Relaxed structures: R-3m Ba2NF(0001) on I4/mcm AgAuF4(112)

4 cells of Ba2NF(0001) on 1 of AgAuF4(112), with [1-100] along [11-1]; the film is strained by +0.0% and −2.6% in the plane and +1.2% along its normal. The learned potential PET-MAD placed the film on the substrate, for up to three pairs of terminations. DFT then relaxed up to 6 Å on each side of the interface, with the rest of the substrate held and the rest of the film rigid, and the same atoms of each slab alone.

The interface (14 Ag, 14 Au, 32 Ba, 72 F and 16 N atoms), relaxed in r2SCAN+rVV10:
148
Lattice="6.7072 0 0 0 7.9525 0 0 0 64" pbc="T T F"
F 4.978 5.96 7.399
F 5.982 0.62 8.623
F 5.985 3.348 8.621
F 2.747 5.969 8.957
Au 4.798 1.988 9.304
Au 4.679 5.963 9.271
Ag 1.364 4.028 9.397
Ag 1.357 7.897 9.402
F 6.601 5.957 9.627
F 3.572 0.632 9.987
F 3.578 3.35 9.984
F 0.774 1.988 10.675
F 4.39 5.967 11.23
F 1.537 4.582 11.796
F 1.538 7.344 11.792
F 5.234 1.992 12.263
Ag 3.804 3.983 12.53
Ag 3.807 7.946 12.529
Au 0.454 1.986 12.601
Au 0.426 5.964 12.601
F 2.383 1.984 12.895
F 6.042 4.574 13.418
F 6.042 7.355 13.418
F 3.096 5.964 13.86
F 0.16 1.988 14.538
F 3.921 0.598 14.98
F 3.921 3.379 14.98
F 0.868 5.964 15.5
Ag 6.16 0 15.8
Au 2.807 1.988 15.8
Ag 6.16 3.976 15.8
Au 2.807 5.964 15.8
F 4.745 5.964 16.1
F 1.692 0.598 16.62
F 1.692 3.379 16.62
F 5.454 1.988 17.062
F 2.517 5.964 17.74
F 6.278 4.574 18.182
F 6.278 7.355 18.182
F 3.225 1.988 18.703
Ag 1.81 0 19.002
Au 5.164 1.988 19.002
Ag 1.81 3.976 19.002
Au 5.164 5.964 19.002
F 0.395 1.988 19.302
F 4.05 4.574 19.822
F 4.05 7.355 19.822
F 1.104 5.964 20.264
F 4.874 1.988 20.942
F 1.928 0.598 21.384
F 1.928 3.379 21.384
F 5.583 5.964 21.905
Ag 4.168 0 22.204
Au 0.814 1.988 22.204
Ag 4.168 3.976 22.204
Au 0.814 5.964 22.204
F 2.753 5.964 22.504
F 6.407 0.598 23.024
F 6.407 3.379 23.024
F 3.461 1.988 23.466
F 0.524 5.964 24.144
F 4.244 4.622 24.573
F 4.284 7.377 24.574
F 1.373 2.09 25.272
Ag 6.693 0.13 25.394
Au 3.325 2.031 25.412
Ag 6.514 4.08 25.364
F 5.259 1.963 25.539
Au 3.208 6.012 25.456
F 2.128 4.635 26.317
F 2.155 7.424 26.314
F 5.896 6.415 26.648
F 3.201 2.073 27.38
F 6.013 3.786 27.537
Ag 1.371 3.296 28.193
F 0.086 0.868 28.285
F 3.733 6.061 28.41
Ag 2.325 0.201 28.605
Au 5.725 6.045 28.576
F 1.01 5.941 28.802
Au 5.475 2.014 29.279
F 4.127 3.186 30.328
F 3.833 7.926 30.514
F 5.489 5.668 30.581
F 1.282 3.516 30.673
Ba 2.705 5.604 30.783
F 1.292 7.699 31.011
Ba 2.598 1.724 31.968
Ba 5.811 7.796 32.114
Ba 5.942 3.756 32.25
N 0.332 1.834 33.793
N 3.722 3.692 33.81
N 0.145 5.763 33.832
N 3.762 7.923 33.968
Ba 1.438 7.752 34.973
Ba 1.497 3.861 35.053
Ba 4.69 5.816 35.107
Ba 4.823 1.861 35.327
F 2.55 1.859 37.012
F 5.903 3.848 37.012
F 2.55 5.836 37.012
F 5.903 7.824 37.012
Ba 0.314 1.859 38.817
Ba 3.667 3.847 38.817
Ba 0.314 5.835 38.817
Ba 3.667 7.823 38.817
N 4.787 1.858 40.334
N 1.433 3.846 40.334
N 4.787 5.834 40.334
N 1.433 7.822 40.334
Ba 2.551 1.859 41.853
Ba 5.905 3.847 41.853
Ba 2.551 5.835 41.853
Ba 5.905 7.824 41.853
F 0.314 1.859 43.659
F 3.668 3.848 43.659
F 0.314 5.836 43.659
F 3.668 7.824 43.659
Ba 4.785 1.859 45.464
Ba 1.431 3.847 45.464
Ba 4.785 5.835 45.464
Ba 1.431 7.823 45.464
N 2.551 1.858 46.981
N 5.905 3.846 46.981
N 2.551 5.834 46.981
N 5.905 7.822 46.981
Ba 0.316 1.859 48.501
Ba 3.669 3.847 48.501
Ba 0.316 5.835 48.501
Ba 3.669 7.824 48.501
F 4.785 1.859 50.306
F 1.432 3.848 50.306
F 4.785 5.836 50.306
F 1.432 7.824 50.306
Ba 2.514 1.866 52.233
Ba 5.903 3.85 52.172
Ba 2.514 5.842 52.233
Ba 5.903 7.826 52.172
N 0.282 1.852 53.559
N 0.282 5.828 53.559
N 3.658 3.854 53.837
N 3.658 7.83 53.837
Ba 4.761 1.861 55.225
Ba 4.761 5.838 55.225
Ba 1.469 3.852 55.303
Ba 1.469 7.828 55.303
F 2.517 1.865 56.594
F 2.517 5.841 56.594

The slab of I4/mcm AgAuF4(112) alone (14 Ag, 14 Au and 56 F atoms), relaxed in r2SCAN+rVV10:
84
Lattice="6.7072 0 0 0 7.9525 0 0 0 38.4" pbc="T T F"
F 4.978 5.96 7.589
F 5.982 0.62 8.813
F 5.985 3.348 8.811
F 2.747 5.969 9.146
Au 4.798 1.988 9.494
Au 4.679 5.963 9.461
Ag 1.364 4.028 9.587
Ag 1.357 7.897 9.592
F 6.601 5.957 9.816
F 3.572 0.632 10.177
F 3.578 3.35 10.174
F 0.774 1.988 10.865
F 4.39 5.967 11.42
F 1.537 4.582 11.986
F 1.538 7.344 11.982
F 5.234 1.992 12.453
Ag 3.804 3.983 12.72
Ag 3.807 7.946 12.719
Au 0.454 1.986 12.791
Au 0.426 5.964 12.791
F 2.383 1.984 13.085
F 6.042 4.574 13.608
F 6.042 7.355 13.608
F 3.096 5.964 14.05
F 0.16 1.988 14.728
F 3.921 0.598 15.17
F 3.921 3.379 15.17
F 0.868 5.964 15.69
Ag 6.16 0 15.99
Au 2.807 1.988 15.99
Ag 6.16 3.976 15.99
Au 2.807 5.964 15.99
F 4.745 5.964 16.289
F 1.692 0.598 16.81
F 1.692 3.379 16.81
F 5.454 1.988 17.252
F 2.517 5.964 17.93
F 6.278 4.574 18.372
F 6.278 7.355 18.372
F 3.225 1.988 18.892
Ag 1.81 0 19.192
Au 5.164 1.988 19.192
Ag 1.81 3.976 19.192
Au 5.164 5.964 19.192
F 0.395 1.988 19.492
F 4.05 4.574 20.012
F 4.05 7.355 20.012
F 1.104 5.964 20.454
F 4.874 1.988 21.132
F 1.928 0.598 21.574
F 1.928 3.379 21.574
F 5.583 5.964 22.095
Ag 4.168 0 22.394
Au 0.814 1.988 22.394
Ag 4.168 3.976 22.394
Au 0.814 5.964 22.394
F 2.753 5.964 22.694
F 6.407 0.598 23.214
F 6.407 3.379 23.214
F 3.461 1.988 23.656
F 0.524 5.964 24.334
F 4.345 4.581 24.793
F 4.347 7.347 24.792
F 1.251 1.99 25.294
Au 3.179 1.989 25.591
Au 3.227 5.965 25.584
Ag 6.551 0.002 25.655
Ag 6.55 3.976 25.655
F 5.107 1.988 25.92
F 2.1 4.585 26.373
F 2.101 7.346 26.372
F 5.959 5.964 26.942
F 2.864 1.99 27.52
F 0.071 0.634 28.17
F 0.074 3.347 28.169
F 3.755 5.969 28.556
Ag 2.282 4.035 28.765
Ag 2.281 7.9 28.765
Au 5.551 1.992 28.855
Au 5.68 5.969 28.895
F 0.908 5.967 29.198
F 4.355 0.636 29.54
F 4.358 3.353 29.537
F 5.391 5.973 30.768

The strained slab of R-3m Ba2NF(0001) alone (32 Ba, 16 F and 16 N atoms), relaxed in r2SCAN+rVV10:
64
Lattice="6.7072 0 0 0 7.9525 0 0 0 40.32" pbc="T T F"
F 1.632 0.047 7.324
F 1.632 4.023 7.324
Ba 2.701 2.034 8.593
Ba 2.701 6.011 8.593
Ba 6.1 0.045 8.667
Ba 6.1 4.022 8.667
N 0.497 2.035 10.029
N 0.497 6.011 10.029
N 3.859 0.047 10.326
N 3.859 4.023 10.326
Ba 1.636 0.047 11.657
Ba 4.968 2.034 11.717
Ba 1.636 4.023 11.657
Ba 4.968 6.01 11.717
F 6.071 0.044 13.513
F 2.717 2.032 13.513
F 6.071 4.02 13.513
F 2.717 6.008 13.513
Ba 3.835 0.043 15.317
Ba 0.481 2.031 15.317
Ba 3.835 4.019 15.317
Ba 0.481 6.008 15.317
N 1.601 0.043 16.834
N 4.955 2.031 16.834
N 1.601 4.019 16.834
N 4.955 6.007 16.834
Ba 6.072 0.044 18.354
Ba 2.719 2.032 18.354
Ba 6.072 4.02 18.354
Ba 2.719 6.008 18.354
F 3.835 0.044 20.16
F 0.482 2.032 20.16
F 3.835 4.02 20.16
F 0.482 6.008 20.16
Ba 1.599 0.043 21.964
Ba 4.953 2.031 21.964
Ba 1.599 4.019 21.964
Ba 4.953 6.008 21.964
N 6.072 0.043 23.481
N 2.719 2.031 23.481
N 6.072 4.019 23.481
N 2.719 6.007 23.481
Ba 3.837 0.044 25.001
Ba 0.483 2.032 25.001
Ba 3.837 4.02 25.001
Ba 0.483 6.008 25.001
F 1.599 0.044 26.807
F 4.953 2.032 26.807
F 1.599 4.02 26.807
F 4.953 6.008 26.807
Ba 6.071 0.046 28.672
Ba 2.682 2.039 28.734
Ba 6.071 4.022 28.672
Ba 2.682 6.015 28.734
N 0.45 2.025 30.059
N 0.45 6.001 30.059
N 3.825 0.05 30.337
N 3.825 4.026 30.337
Ba 4.928 2.034 31.725
Ba 4.928 6.01 31.725
Ba 1.637 0.048 31.803
Ba 1.637 4.024 31.803
F 2.684 2.038 33.094
F 2.684 6.014 33.094
